Relaxed structures: Pnnm CaCl2(010) on P63/mmc MoTe2(0001)

5 cells of CaCl2(010) on 12 of MoTe2(0001), with [100] along [1-100]; the film is strained by +2.7% and −1.0% in the plane and −0.9% along its normal. The learned potential PET-MAD placed the film on the substrate, for up to three pairs of terminations. DFT then relaxed up to 6 Å on each side of the interface, with the rest of the substrate held and the rest of the film rigid, and the same atoms of each slab alone.

The interface (30 Ca, 60 Cl, 48 Mo and 96 Te atoms), relaxed in r2SCAN+rVV10:
234
Lattice="0 6.1415 0 -21.2749 0 0 0 0 60.48" pbc="T T F"
Te -19.507 1.024 7.209
Te -15.961 1.024 7.209
Te -12.415 1.024 7.209
Te -8.87 1.024 7.209
Te -5.324 1.024 7.209
Te -1.778 1.024 7.209
Te -17.734 4.094 7.209
Te -14.188 4.094 7.209
Te -10.642 4.094 7.209
Te -7.097 4.094 7.209
Te -3.551 4.094 7.209
Te -0.005 4.094 7.209
Mo -17.736 2.048 8.999
Mo -14.19 2.048 8.999
Mo -10.644 2.048 8.999
Mo -7.099 2.048 8.999
Mo -3.553 2.048 8.999
Mo -0.007 2.048 8.999
Mo -19.509 5.119 8.999
Mo -15.963 5.119 8.999
Mo -12.417 5.119 8.999
Mo -8.871 5.119 8.999
Mo -5.326 5.119 8.999
Mo -1.78 5.119 8.999
Te -19.508 1.024 10.793
Te -15.962 1.024 10.793
Te -12.416 1.024 10.793
Te -8.87 1.024 10.793
Te -5.325 1.024 10.793
Te -1.779 1.024 10.793
Te -17.735 4.094 10.793
Te -14.189 4.094 10.793
Te -10.643 4.094 10.793
Te -7.098 4.094 10.793
Te -3.552 4.094 10.793
Te -0.006 4.094 10.793
Te -17.729 2.047 14.271
Te -14.183 2.047 14.271
Te -10.637 2.047 14.271
Te -7.092 2.047 14.271
Te -3.546 2.047 14.271
Te 0 2.047 14.271
Te -19.502 5.118 14.271
Te -15.956 5.118 14.271
Te -12.41 5.118 14.271
Te -8.865 5.118 14.271
Te -5.319 5.118 14.271
Te -1.773 5.118 14.271
Mo -19.502 1.024 16.066
Mo -15.956 1.024 16.066
Mo -12.41 1.024 16.066
Mo -8.865 1.024 16.066
Mo -5.319 1.024 16.066
Mo -1.773 1.024 16.066
Mo -17.729 4.094 16.066
Mo -14.183 4.094 16.066
Mo -10.637 4.094 16.066
Mo -7.092 4.094 16.066
Mo -3.546 4.094 16.066
Mo 0 4.094 16.066
Te -17.729 2.047 17.861
Te -14.183 2.047 17.861
Te -10.637 2.047 17.861
Te -7.092 2.047 17.861
Te -3.546 2.047 17.861
Te 0 2.047 17.861
Te -19.502 5.118 17.861
Te -15.956 5.118 17.861
Te -12.41 5.118 17.861
Te -8.865 5.118 17.861
Te -5.319 5.118 17.861
Te -1.773 5.118 17.861
Te -19.502 1.024 21.39
Te -15.956 1.024 21.39
Te -12.41 1.024 21.39
Te -8.865 1.024 21.39
Te -5.319 1.024 21.39
Te -1.773 1.024 21.39
Te -17.729 4.094 21.39
Te -14.183 4.094 21.39
Te -10.637 4.094 21.39
Te -7.092 4.094 21.39
Te -3.546 4.094 21.39
Te 0 4.094 21.39
Mo -17.729 2.047 23.186
Mo -14.183 2.047 23.186
Mo -10.637 2.047 23.186
Mo -7.092 2.047 23.186
Mo -3.546 2.047 23.186
Mo 0 2.047 23.186
Mo -19.502 5.118 23.186
Mo -15.956 5.118 23.186
Mo -12.41 5.118 23.186
Mo -8.865 5.118 23.186
Mo -5.319 5.118 23.186
Mo -1.773 5.118 23.186
Te -19.502 1.024 24.981
Te -15.956 1.024 24.981
Te -12.41 1.024 24.981
Te -8.865 1.024 24.981
Te -5.319 1.024 24.981
Te -1.773 1.024 24.981
Te -17.729 4.094 24.981
Te -14.183 4.094 24.981
Te -10.637 4.094 24.981
Te -7.092 4.094 24.981
Te -3.546 4.094 24.981
Te 0 4.094 24.981
Te -12.405 5.124 28.449
Te -8.857 5.123 28.449
Te -21.268 1.997 28.47
Te -17.725 2.01 28.466
Te -14.178 2.037 28.462
Te -10.631 2.049 28.46
Te -7.083 2.036 28.461
Te -3.537 2.01 28.466
Te -19.498 5.093 28.456
Te -15.953 5.108 28.452
Te -5.309 5.108 28.452
Te -1.765 5.093 28.455
Mo -21.269 4.051 30.238
Mo -17.722 4.064 30.238
Mo -14.176 4.094 30.24
Mo -10.631 4.109 30.242
Mo -7.086 4.094 30.24
Mo -3.54 4.065 30.238
Mo -19.492 0.987 30.274
Mo -15.945 1.004 30.263
Mo -12.401 1.02 30.254
Mo -8.86 1.02 30.254
Mo -5.316 1.004 30.263
Mo -1.769 0.987 30.274
Te -14.166 2.058 32.038
Te -10.63 2.071 32.031
Te -7.095 2.058 32.038
Te -19.501 5.059 32.03
Te -15.961 5.085 32.035
Te -12.41 5.112 32.042
Te -8.852 5.111 32.042
Te -5.301 5.085 32.035
Te -1.762 5.059 32.03
Te -21.268 2.016 32.062
Te -17.71 2.031 32.054
Te -3.551 2.031 32.054
Cl -10.633 0.213 35.205
Cl -19.149 0.332 35.214
Cl -14.894 0.257 35.214
Cl -6.374 0.258 35.214
Cl -2.117 0.332 35.214
Ca -12.756 1.535 36.165
Ca -8.511 1.536 36.166
Ca -21.27 1.624 36.171
Ca -17.009 1.588 36.167
Ca -4.258 1.588 36.167
Cl -10.634 3.138 37.023
Cl -19.128 3.221 37.005
Cl -14.866 3.167 37.017
Cl -6.401 3.167 37.018
Cl -2.139 3.22 37.005
Cl -12.758 0.042 38.376
Cl -8.509 0.042 38.376
Cl -21.271 0.062 38.358
Cl -17.013 0.055 38.366
Cl -4.254 0.055 38.365
Ca -19.145 4.711 39.271
Ca -14.89 4.697 39.27
Ca -10.634 4.688 39.27
Ca -6.377 4.697 39.27
Ca -2.123 4.711 39.27
Cl -21.271 3.305 40.334
Cl -17.016 3.305 40.334
Cl -12.761 3.305 40.334
Cl -8.506 3.305 40.334
Cl -4.251 3.305 40.334
Cl -19.143 0.235 41.413
Cl -14.889 0.235 41.413
Cl -10.633 0.235 41.413
Cl -6.379 0.235 41.413
Cl -2.124 0.235 41.413
Ca -21.271 1.626 42.477
Ca -17.016 1.626 42.477
Ca -12.761 1.626 42.477
Ca -8.506 1.626 42.477
Ca -4.251 1.626 42.477
Cl -19.143 3.019 43.541
Cl -14.889 3.019 43.541
Cl -10.633 3.019 43.541
Cl -6.378 3.019 43.541
Cl -2.123 3.019 43.541
Cl -21.271 6.089 44.62
Cl -17.016 6.089 44.62
Cl -12.761 6.089 44.62
Cl -8.506 6.089 44.62
Cl -4.251 6.089 44.62
Ca -19.143 4.697 45.685
Ca -14.889 4.697 45.685
Ca -10.633 4.697 45.685
Ca -6.378 4.697 45.685
Ca -2.123 4.697 45.685
Cl -21.271 3.305 46.749
Cl -17.016 3.305 46.749
Cl -12.761 3.305 46.749
Cl -8.506 3.305 46.749
Cl -4.251 3.305 46.749
Cl -19.143 0.235 47.828
Cl -14.889 0.235 47.828
Cl -10.633 0.235 47.828
Cl -6.379 0.235 47.828
Cl -2.124 0.235 47.828
Ca -21.271 1.619 48.884
Ca -17.016 1.619 48.884
Ca -12.761 1.619 48.884
Ca -8.506 1.619 48.884
Ca -4.251 1.619 48.884
Cl -19.142 3.079 49.868
Cl -14.887 3.079 49.868
Cl -10.632 3.079 49.868
Cl -6.377 3.079 49.868
Cl -2.122 3.079 49.868
Cl -21.267 0.065 51.103
Cl -17.012 0.065 51.103
Cl -12.757 0.065 51.103
Cl -8.502 0.065 51.103
Cl -4.247 0.065 51.103
Ca -19.141 4.637 52.059
Ca -14.886 4.637 52.059
Ca -10.631 4.637 52.059
Ca -6.376 4.637 52.059
Ca -2.121 4.637 52.059
Cl -21.266 3.601 53.297
Cl -17.011 3.601 53.297
Cl -12.756 3.601 53.297
Cl -8.501 3.601 53.297
Cl -4.246 3.601 53.297

The strained slab of Pnnm CaCl2(010) alone (30 Ca and 60 Cl atoms), relaxed in r2SCAN+rVV10:
90
Lattice="0 6.1415 0 -21.2749 0 0 0 0 32" pbc="T T F"
Cl -19.144 0.503 6.785
Cl -14.888 0.515 6.774
Cl -10.634 0.513 6.775
Cl -6.376 0.509 6.78
Cl -2.122 0.514 6.775
Ca -21.271 1.541 8.03
Ca -17.017 1.537 8.028
Ca -12.761 1.542 8.027
Ca -8.506 1.539 8.028
Ca -4.249 1.54 8.028
Cl -19.141 3.115 8.978
Cl -14.89 3.114 8.98
Cl -10.632 3.112 8.983
Cl -6.376 3.112 8.982
Cl -2.12 3.112 8.982
Cl -21.271 6.123 10.22
Cl -17.015 6.125 10.222
Cl -12.763 6.123 10.217
Cl -8.506 6.123 10.219
Cl -4.251 6.123 10.219
Ca -19.144 4.663 11.207
Ca -14.889 4.663 11.208
Ca -10.634 4.664 11.209
Ca -6.379 4.664 11.208
Ca -2.124 4.663 11.209
Cl -21.27 3.276 12.263
Cl -17.015 3.276 12.263
Cl -12.76 3.276 12.263
Cl -8.505 3.276 12.263
Cl -4.25 3.276 12.263
Cl -19.142 0.205 13.342
Cl -14.887 0.205 13.342
Cl -10.633 0.205 13.342
Cl -6.378 0.205 13.342
Cl -2.123 0.205 13.342
Ca -21.27 1.597 14.407
Ca -17.015 1.597 14.407
Ca -12.76 1.597 14.407
Ca -8.505 1.597 14.407
Ca -4.25 1.597 14.407
Cl -19.142 2.99 15.471
Cl -14.887 2.99 15.471
Cl -10.633 2.99 15.471
Cl -6.378 2.99 15.471
Cl -2.123 2.99 15.471
Cl -21.27 6.06 16.55
Cl -17.015 6.06 16.55
Cl -12.76 6.06 16.55
Cl -8.505 6.06 16.55
Cl -4.25 6.06 16.55
Ca -19.142 4.668 17.614
Ca -14.887 4.668 17.614
Ca -10.633 4.668 17.614
Ca -6.378 4.668 17.614
Ca -2.123 4.668 17.614
Cl -21.27 3.276 18.679
Cl -17.015 3.276 18.679
Cl -12.76 3.276 18.679
Cl -8.505 3.276 18.679
Cl -4.25 3.276 18.679
Cl -19.142 0.205 19.758
Cl -14.887 0.205 19.758
Cl -10.633 0.205 19.758
Cl -6.378 0.205 19.758
Cl -2.123 0.205 19.758
Ca -21.27 1.59 20.814
Ca -17.015 1.59 20.814
Ca -12.76 1.59 20.814
Ca -8.505 1.59 20.814
Ca -4.25 1.59 20.814
Cl -19.141 3.05 21.798
Cl -14.886 3.05 21.798
Cl -10.631 3.05 21.798
Cl -6.376 3.05 21.798
Cl -2.121 3.05 21.798
Cl -21.266 0.035 23.033
Cl -17.011 0.035 23.033
Cl -12.756 0.035 23.033
Cl -8.501 0.035 23.033
Cl -4.246 0.035 23.033
Ca -19.14 4.607 23.988
Ca -14.885 4.607 23.988
Ca -10.63 4.607 23.988
Ca -6.375 4.607 23.988
Ca -2.12 4.607 23.988
Cl -21.265 3.572 25.227
Cl -17.01 3.572 25.227
Cl -12.755 3.572 25.227
Cl -8.5 3.572 25.227
Cl -4.245 3.572 25.227
